Relaxed structures: Fm-3m YP(100) on F-43m AlAs(100)

2 cells of YP(100) on 2 of AlAs(100), with [010] along [001]; the film is strained by +0.0% and +0.0% in the plane and +0.2% along its normal. The learned potential PET-MAD placed the film on the substrate, for up to three pairs of terminations. DFT then relaxed up to 6 Å on each side of the interface, with the rest of the substrate held and the rest of the film rigid, and the same atoms of each slab alone.

The interface (14 Al, 14 As, 10 P and 10 Y atoms), relaxed in r2SCAN+rVV10:
48
Lattice="4.0073 4.0073 0 -4.0073 4.0073 0 0 0 44.8" pbc="T T F"
As -2.002 3.728 6.727
As 2.004 4.293 6.729
Al 2.007 2.007 6.905
Al -4.006 4.005 8.199
Al 0 4.005 8.199
As 0.015 2 9.649
As -0.015 6.009 9.648
Al -2.004 2.004 11.061
Al 2.004 2.004 11.061
As -2.004 4.007 12.478
As 2.004 4.007 12.478
Al 0 0 13.895
Al 0 4.007 13.895
As 0 2.004 15.312
As 0 6.011 15.312
Al -2.004 2.004 16.729
Al 2.004 2.004 16.729
As -2.004 4.007 18.145
As 2.004 4.007 18.145
Al 0 0.014 19.561
Al 0 3.986 19.554
As -0.002 6.001 20.937
As -0.002 2.004 21.001
Al -1.962 5.984 22.393
Al 1.958 5.984 22.393
As -2.23 3.992 23.822
As 2.225 3.992 23.823
Al -0.002 3.585 24.52
P -0.002 2.354 26.639
Y -2.079 4.286 26.77
Y 2.075 4.286 26.77
P -0.002 6.187 26.755
Y -0.002 2.303 29.583
P -2.034 4.283 29.578
P 2.03 4.283 29.578
Y -0.002 6.275 29.56
P -0.002 2.277 32.408
Y -2.006 4.281 32.408
Y 2.001 4.281 32.408
P -0.002 6.285 32.408
P -2.009 4.283 35.226
P 1.998 4.283 35.226
Y -0.003 2.279 35.253
Y -0.003 6.286 35.253
Y -2.006 4.285 37.98
Y 2.001 4.285 37.98
P -0.002 2.281 38.099
P -0.002 6.288 38.099

The slab of F-43m AlAs(100) alone (14 Al and 14 As atoms), relaxed in r2SCAN+rVV10:
28
Lattice="4.0073 4.0073 0 -4.0073 4.0073 0 0 0 30.24" pbc="T T F"
As -2.002 3.728 6.537
As 2.004 4.293 6.54
Al 2.007 2.007 6.716
Al -4.006 4.005 8.009
Al 0 4.005 8.009
As 0.015 2 9.459
As -0.015 6.009 9.459
Al -2.004 2.004 10.872
Al 2.004 2.004 10.872
As -2.004 4.007 12.289
As 2.004 4.007 12.289
Al 0 0 13.705
Al 0 4.007 13.705
As 0 2.004 15.122
As 0 6.011 15.122
Al -2.004 2.004 16.539
Al 2.004 2.004 16.539
As -2.004 4.007 17.956
As 2.004 4.007 17.956
Al 0 0.001 19.375
Al 0 4.009 19.363
As -0.001 2.015 20.782
As -0.001 6.002 20.782
Al -2.005 2.006 22.227
Al 2.003 2.006 22.227
Al 0 4.009 23.634
As -2.286 4.01 23.72
As 2.286 4.01 23.72

The strained slab of Fm-3m YP(100) alone (10 P and 10 Y atoms), relaxed in r2SCAN+rVV10:
20
Lattice="4.0073 4.0073 0 -4.0073 4.0073 0 0 0 25.6" pbc="T T F"
P 0 2.265 7.108
P 0 6.273 7.108
Y -2.005 4.27 7.227
Y 2.003 4.27 7.227
Y -0.001 2.264 9.954
P -2.007 4.268 9.98
P 2 4.268 9.98
Y -0.001 6.271 9.954
P 0.001 2.263 12.801
Y -2.002 4.266 12.801
Y 2.005 4.266 12.801
P 0.001 6.27 12.801
Y 0.001 2.264 15.646
P -2.006 4.268 15.619
P 2.002 4.268 15.619
Y 0.001 6.272 15.646
Y -2.003 4.27 18.373
Y 2.004 4.27 18.373
P 0.001 2.266 18.492
P 0.001 6.273 18.492

The interface (14 Al, 14 As, 10 P and 10 Y atoms), relaxed in r2SCAN+rVV10:
48
Lattice="4.0073 4.0073 0 -4.0073 4.0073 0 0 0 46.08" pbc="T T F"
As -2.001 3.984 6.608
Al -3.483 4.006 8.401
Al -0.526 4.009 8.405
As 0.004 2.005 9.717
As 0 6.012 9.72
Al 2.004 2.027 11.148
Al 2.005 5.987 11.146
As -2.004 4.007 12.557
As 2.004 4.007 12.557
Al 0 0 13.974
Al 0 4.007 13.974
As 0 2.004 15.391
As 0 6.011 15.391
Al -2.004 2.004 16.808
Al 2.004 2.004 16.808
As -2.004 4.007 18.224
As 2.004 4.007 18.224
Al 0 0 19.641
Al 0 4.007 19.641
As -0.001 2.023 21.009
As 0.001 5.986 21.091
Al -1.942 2.014 22.479
Al 1.942 2.014 22.476
As -2.157 4.013 23.895
As 2.157 4.01 23.895
Al 0 4.473 24.962
Al 0 7.124 25.434
As -0.012 2.396 26.267
P -0.014 7.384 27.947
Y -2.023 5.4 28.123
Y 1.993 5.4 28.12
P -0.015 3.418 28.314
P -2.01 5.364 30.932
P 1.983 5.364 30.931
Y -0.013 7.369 30.936
Y -0.014 3.343 31
P -0.013 3.35 33.778
Y -2.017 5.354 33.778
Y 1.99 5.354 33.778
P -0.014 7.357 33.778
Y -0.014 3.352 36.622
P -2.021 5.356 36.596
P 1.987 5.356 36.596
Y -0.014 7.359 36.622
Y -2.018 5.358 39.35
Y 1.99 5.358 39.35
P -0.013 3.353 39.469
P -0.013 7.361 39.469
